Relaxed point defects in CdSnSbP (Cc)

Each is one defect in a periodic cell, named by the atoms that it adds and removes. Nearby atoms may have rearranged, and its site needn't be the most stable one. Unless it was free, the lattice is the bulk crystal's, which may come from another functional.

Cd in place of one P atom (Cd13P11Sb12Sn12, charge -2, atomic moments summing to 0.5 μB), relaxed in r2SCAN:
48
Lattice="-4.3574 -8.8512 6.0686 4.3574 -8.8512 -6.0686 8.9055 -4.4256 6.1692" pbc="T T T"
Sb 4.605 -9.829 -4.588
Sn 6.913 -9.91 -2.978
Sn 2.635 -5.369 -2.999
P 2.413 -12.017 -1.695
Sb 2.295 -7.704 -1.456
Sb 6.775 -12.264 -1.447
P 6.866 -8.076 -1.209
Sn 0.413 -12.292 -0.149
Cd 4.349 -11.948 -0.005
Sn 9.132 -12.209 0.109
Sn 4.652 -7.935 0.059
Sn 0.282 -3.388 0.07
Sb 0.107 -9.939 1.426
Cd 0.54 -14.457 1.485
P 9.026 -14.294 1.545
P 0.191 -5.458 1.534
Sb 4.577 -5.522 1.506
Sb 4.514 -14.291 1.614
P 4.497 -9.941 1.608
Sb 9.033 -9.977 1.803
Cd 11.118 -14.356 3.029
Sn 6.945 -14.188 3.04
Sn -1.846 -5.296 3.022
Cd 6.666 -18.899 3.13
Cd 6.56 -10.168 3.112
Sn 2.401 -9.888 3.061
Cd 2.254 -5.786 3.073
Sn 6.885 -5.412 3.107
Cd 2.389 -14.951 3.337
Sb -1.871 -7.746 4.395
Sb 2.39 -12.316 4.516
Sb 6.879 -16.508 4.612
P -2.081 -12.198 4.621
P 2.387 -7.839 4.615
Sb 6.847 -7.762 4.643
P 6.764 -12.202 4.656
Cd 8.983 -20.946 5.876
Cd 0.041 -11.939 6.051
Sn 0.336 -7.805 6.143
Cd 4.468 -7.534 6.122
Sn 4.698 -12.271 6.166
Cd 8.827 -11.931 6.182
Cd 4.623 -16.487 6.315
P 0.253 -9.895 7.621
P 4.607 -14.313 7.705
Sb 4.689 -9.888 7.684
Cd 6.706 -14.658 9.169
P 2.427 -12.185 10.655

Cd in place of one Sb atom (Cd13P12Sb11Sn12, charge -1), loosely relaxed in r2SCAN:
48
Lattice="-4.3574 -8.8512 6.0686 4.3574 -8.8512 -6.0686 8.9055 -4.4256 6.1692" pbc="T T T"
Sb 4.505 -9.823 -4.407
Sn 6.937 -9.82 -2.941
Sn 2.512 -5.551 -2.869
P 2.434 -12.294 -1.496
Sb 6.821 -12.226 -1.492
Cd 2.258 -7.978 -1.454
P 2.282 -3.389 -1.424
Sn 4.678 -8.008 -0.064
Cd 0.009 -16.325 0.027
Sn 0.366 -12.266 0.019
Sn 9.144 -12.226 0.111
Cd 4.489 -11.983 0.078
Sn 0.252 -3.366 0.078
P 0.136 -14.257 1.54
Sb 4.658 -5.61 1.467
P 0.205 -5.516 1.476
Sb 4.602 -14.381 1.582
P 8.959 -14.315 1.583
P 4.692 -9.953 1.629
Sb 0.221 -9.929 1.586
Sb 9.09 -9.877 1.647
Cd 2.188 -14.633 3.046
Cd 2.306 -5.753 3.009
Sn -1.835 -5.484 3.03
Cd 6.668 -19.02 3.141
Cd 10.949 -14.764 3.119
Sn 6.936 -14.295 3.146
Cd -2.178 -10.218 3.072
Cd 6.741 -10.209 3.131
Sn 2.611 -9.875 3.089
Sn 6.929 -5.425 3.123
P 2.483 -16.64 4.628
Sb 2.373 -12.231 4.595
Sb -1.979 -7.822 4.591
P 2.419 -7.805 4.585
Sb 6.851 -7.785 4.642
Sb 6.895 -16.636 4.673
P 6.751 -12.264 4.666
Cd 8.803 -12.058 6.141
Cd 0.011 -12.003 6.132
Sn 0.384 -7.883 6.127
Cd 4.471 -7.544 6.12
Cd 4.506 -16.384 6.17
Sn 4.707 -12.304 6.172
P 0.251 -9.932 7.643
P 4.659 -14.328 7.709
Sb 4.683 -9.925 7.683
P 2.485 -12.232 10.732

Cd in place of one Sb atom (Cd13P12Sb11Sn12, charge -3), relaxed in r2SCAN:
48
Lattice="-4.3574 -8.8512 6.0686 4.3574 -8.8512 -6.0686 8.9055 -4.4256 6.1692" pbc="T T T"
Sb 4.383 -9.817 -4.341
Sn 6.87 -9.775 -2.97
Sn 2.492 -5.513 -2.82
Cd 2.39 -7.939 -1.582
P 2.368 -12.3 -1.51
Sb 6.814 -12.205 -1.529
Cd 4.44 -11.95 0.008
Sn 4.641 -7.968 -0.046
Cd -0.009 -16.334 0.107
Sn 0.364 -12.254 0.063
Sn 9.139 -12.228 0.09
Sn 0.371 -3.326 0.087
P 0.241 -5.56 1.382
Sb 4.569 -14.366 1.543
P 8.953 -14.348 1.517
Sb 0.227 -9.801 1.464
Sb 4.711 -5.571 1.489
P 0.101 -14.254 1.583
P 4.67 -9.945 1.608
Sb 9.094 -9.88 1.646
Cd 2.301 -5.742 2.945
Cd -2.093 -10.113 3.002
Sn 2.556 -9.861 3.037
Sn -1.768 -5.459 3.017
Cd 6.683 -18.985 3.088
Cd 2.177 -14.623 3.063
Sn 6.93 -14.276 3.082
Cd 6.725 -10.154 3.118
Sn 6.982 -5.38 3.128
Cd 10.846 -14.639 3.273
P -2.035 -12.156 4.526
P 2.394 -7.801 4.55
Sb 6.909 -16.608 4.644
Sb 2.369 -12.202 4.582
P 6.78 -12.249 4.617
Sb -2.04 -7.788 4.603
P 2.473 -16.626 4.657
Sb 6.916 -7.751 4.655
Cd 8.97 -11.955 5.913
Sn 4.736 -12.284 6.13
Cd -0.018 -11.987 6.104
Sn 0.346 -7.875 6.087
Cd 4.478 -7.561 6.051
Cd 4.535 -16.388 6.155
P 0.219 -9.906 7.634
P 4.698 -14.306 7.677
Sb 4.723 -9.92 7.656
P 2.504 -12.175 10.733

Cd in place of one Sb atom (Cd13P12Sb11Sn12, charge -2, atomic moments summing to 0.5 μB), relaxed in r2SCAN:
48
Lattice="-4.3574 -8.8512 6.0686 4.3574 -8.8512 -6.0686 8.9055 -4.4256 6.1692" pbc="T T T"
Sb 4.438 -9.824 -4.372
Sn 6.904 -9.78 -2.966
Sn 2.502 -5.502 -2.859
P 2.406 -12.27 -1.531
Sb 6.819 -12.198 -1.524
Cd 2.367 -7.921 -1.538
Sn 4.675 -7.968 -0.052
Sn 0.372 -12.258 0.015
Cd 4.464 -11.95 0.024
Cd 0 -16.335 0.073
Sn 9.142 -12.217 0.087
Sn 0.303 -3.335 0.073
P 0.214 -5.526 1.419
Sb 4.575 -14.359 1.544
P 8.95 -14.326 1.527
P 0.121 -14.242 1.547
Sb 0.222 -9.868 1.507
Sb 4.688 -5.574 1.48
P 4.681 -9.939 1.609
Sb 9.091 -9.869 1.636
Cd 2.18 -14.613 3.05
Cd -2.135 -10.148 3.029
Sn 2.579 -9.858 3.049
Cd 2.294 -5.731 2.966
Sn -1.809 -5.455 3.007
Cd 6.676 -18.993 3.099
Sn 6.927 -14.274 3.091
Cd 6.732 -10.175 3.116
Sn 6.961 -5.387 3.12
Cd 10.865 -14.641 3.216
P 2.4 -7.791 4.548
P 2.488 -16.618 4.637
Sb 6.907 -16.612 4.637
P 6.78 -12.251 4.629
P -2.055 -12.177 4.582
Sb 2.38 -12.203 4.581
Sb -2.012 -7.786 4.584
Sb 6.884 -7.756 4.633
Cd 8.925 -12.009 5.997
Sn 4.735 -12.284 6.137
Cd 0.005 -11.986 6.11
Sn 0.363 -7.866 6.093
Cd 4.471 -7.543 6.064
Cd 4.536 -16.375 6.153
P 0.234 -9.905 7.626
P 4.68 -14.305 7.682
Sb 4.701 -9.911 7.651
P 2.499 -12.189 10.725

Cd in place of one Sn atom (Cd13P12Sb12Sn11, charge -2), relaxed in r2SCAN:
48
Lattice="-4.3574 -8.8512 6.0686 4.3574 -8.8512 -6.0686 8.9055 -4.4256 6.1692" pbc="T T T"
Sb 4.514 -9.889 -4.532
Cd 2.158 -10.091 -2.974
Sn 6.87 -9.819 -2.986
Cd 2.575 -5.324 -3.02
Sb 2.371 -7.707 -1.568
P 2.37 -12.204 -1.542
Sb 6.788 -12.215 -1.511
Cd 0.032 -16.365 -0.038
Sn 0.361 -12.318 0.024
Cd 4.424 -11.972 0.017
Sn 4.635 -7.91 0.019
Cd 0.062 -7.59 -0.024
Sn 0.337 -3.386 0.018
Sn 9.109 -12.227 0.104
P 0.201 -14.334 1.472
Sb 0.156 -9.956 1.545
P 0.164 -5.48 1.488
Sb 4.615 -5.513 1.513
Sb 4.624 -14.34 1.586
P 9.022 -14.328 1.578
P 4.576 -9.931 1.584
Sb 9.081 -9.945 1.676
Cd 2.195 -14.6 3.022
Cd 6.679 -10.19 3.049
Cd 2.236 -5.744 3.016
Sn -1.858 -5.401 3.03
Sn 6.987 -14.279 3.124
Sn 2.514 -9.86 3.084
Sn 6.932 -5.422 3.115
Cd 6.675 -18.984 3.15
Sb -1.957 -7.777 4.51
P 2.374 -16.635 4.606
P -2.011 -12.185 4.615
Sb 2.411 -12.218 4.612
P 6.841 -12.227 4.643
P 2.416 -7.791 4.59
Sb 6.882 -7.794 4.618
Sb 6.864 -16.608 4.692
Sn 4.78 -12.309 6.149
Cd 0.015 -11.902 6.116
Sn 0.363 -7.841 6.117
Cd 4.503 -7.541 6.112
Cd 4.419 -16.497 6.179
P 4.633 -14.359 7.659
P 0.249 -9.865 7.672
Sb 4.675 -9.933 7.664
Cd 6.684 -14.635 9.227
P 2.459 -12.23 10.709

Cd in place of one Sn atom (Cd13P12Sb12Sn11, charge -1, atomic moments summing to 0.5 μB), relaxed in r2SCAN:
48
Lattice="-4.3574 -8.8512 6.0686 4.3574 -8.8512 -6.0686 8.9055 -4.4256 6.1692" pbc="T T T"
Sb 4.526 -9.882 -4.541
Cd 2.557 -5.301 -3.068
Cd 2.166 -10.099 -3.01
Sn 6.877 -9.825 -2.989
P 2.378 -12.198 -1.544
Sb 6.781 -12.219 -1.516
Sb 2.337 -7.714 -1.539
Sn 0.357 -12.324 -0.001
Cd 4.428 -11.971 0.014
Sn 4.649 -7.881 0.022
Cd 0.012 -7.563 -0.012
Sn 0.322 -3.392 0.014
Sn 9.104 -12.244 0.081
P 0.22 -14.329 1.486
Sb 0.178 -9.963 1.53
P 0.165 -5.475 1.5
Sb 4.617 -5.502 1.537
Sb 4.626 -14.338 1.578
P 9.02 -14.327 1.582
P 4.569 -9.925 1.57
Sb 9.068 -9.969 1.674
Cd 2.218 -14.599 3.03
Cd 6.662 -10.184 3.045
Cd 2.235 -5.749 3.025
Sn -1.867 -5.402 3.023
Sn 6.98 -14.282 3.119
Sn 2.526 -9.858 3.088
Sn 6.942 -5.423 3.124
Cd 6.674 -18.987 3.152
Sb -1.963 -7.779 4.521
P 2.385 -16.64 4.61
P -1.988 -12.203 4.64
Sb 2.409 -12.223 4.615
P 6.829 -12.227 4.637
P 2.422 -7.792 4.592
Sb 6.874 -7.796 4.62
Sb 6.857 -16.613 4.691
Cd 8.924 -20.786 6.135
Cd 0.036 -11.901 6.139
Sn 0.368 -7.842 6.112
Cd 4.503 -7.545 6.118
Cd 4.424 -16.487 6.183
Sn 4.775 -12.307 6.151
P 4.643 -14.365 7.671
P 0.255 -9.858 7.675
Sb 4.669 -9.934 7.667
Cd 6.699 -14.645 9.217
P 2.462 -12.227 10.709

Sn in place of one Cd atom (Cd11P12Sb12Sn13, charge +2), relaxed in r2SCAN:
48
Lattice="-4.3574 -8.8512 6.0686 4.3574 -8.8512 -6.0686 8.9055 -4.4256 6.1692" pbc="T T T"
Sb 4.538 -9.964 -4.464
Sn 6.967 -9.807 -2.952
Sn 2.438 -5.481 -2.995
P 2.366 -12.204 -1.514
Sb 6.826 -12.204 -1.499
Sb 2.38 -7.792 -1.43
Sn 0.083 -16.474 -0.012
Sn 0.292 -12.273 -0.034
Cd 4.45 -11.936 0.005
Sn 0.286 -3.459 -0.044
Sn 9.133 -12.253 0.139
Sn 4.751 -7.844 0.095
P 0.171 -14.376 1.497
Sb 4.605 -14.315 1.547
Sb 0.199 -9.939 1.527
P 0.163 -5.462 1.541
P 8.986 -14.332 1.586
P 4.597 -9.908 1.565
Sb 9.014 -9.89 1.619
Sb 4.621 -5.47 1.597
Sn -1.925 -5.359 3.004
Cd 6.706 -18.988 3.09
Cd 2.264 -14.611 3.059
Sn 6.944 -14.263 3.117
Cd 6.637 -10.19 3.102
Sn 2.546 -9.862 3.08
Cd 2.232 -5.749 3.059
Sn 6.998 -5.441 3.113
Cd 10.979 -14.541 3.178
Sb -1.931 -7.813 4.472
P 2.419 -16.628 4.615
Sb 6.84 -16.629 4.618
P -1.986 -12.25 4.561
Sb 2.41 -12.224 4.576
P 6.829 -12.228 4.633
P 2.377 -7.805 4.576
Sb 6.828 -7.788 4.618
Cd 4.483 -16.379 6.127
Sn 4.77 -12.295 6.119
Cd 0.065 -11.974 6.101
Cd 4.443 -7.514 6.099
Cd 8.868 -11.956 6.177
Sn 0.393 -7.851 6.168
P 4.661 -14.326 7.646
P 0.258 -9.92 7.634
Sb 4.657 -9.917 7.602
Cd 6.703 -14.693 9.139
P 2.512 -12.21 10.735
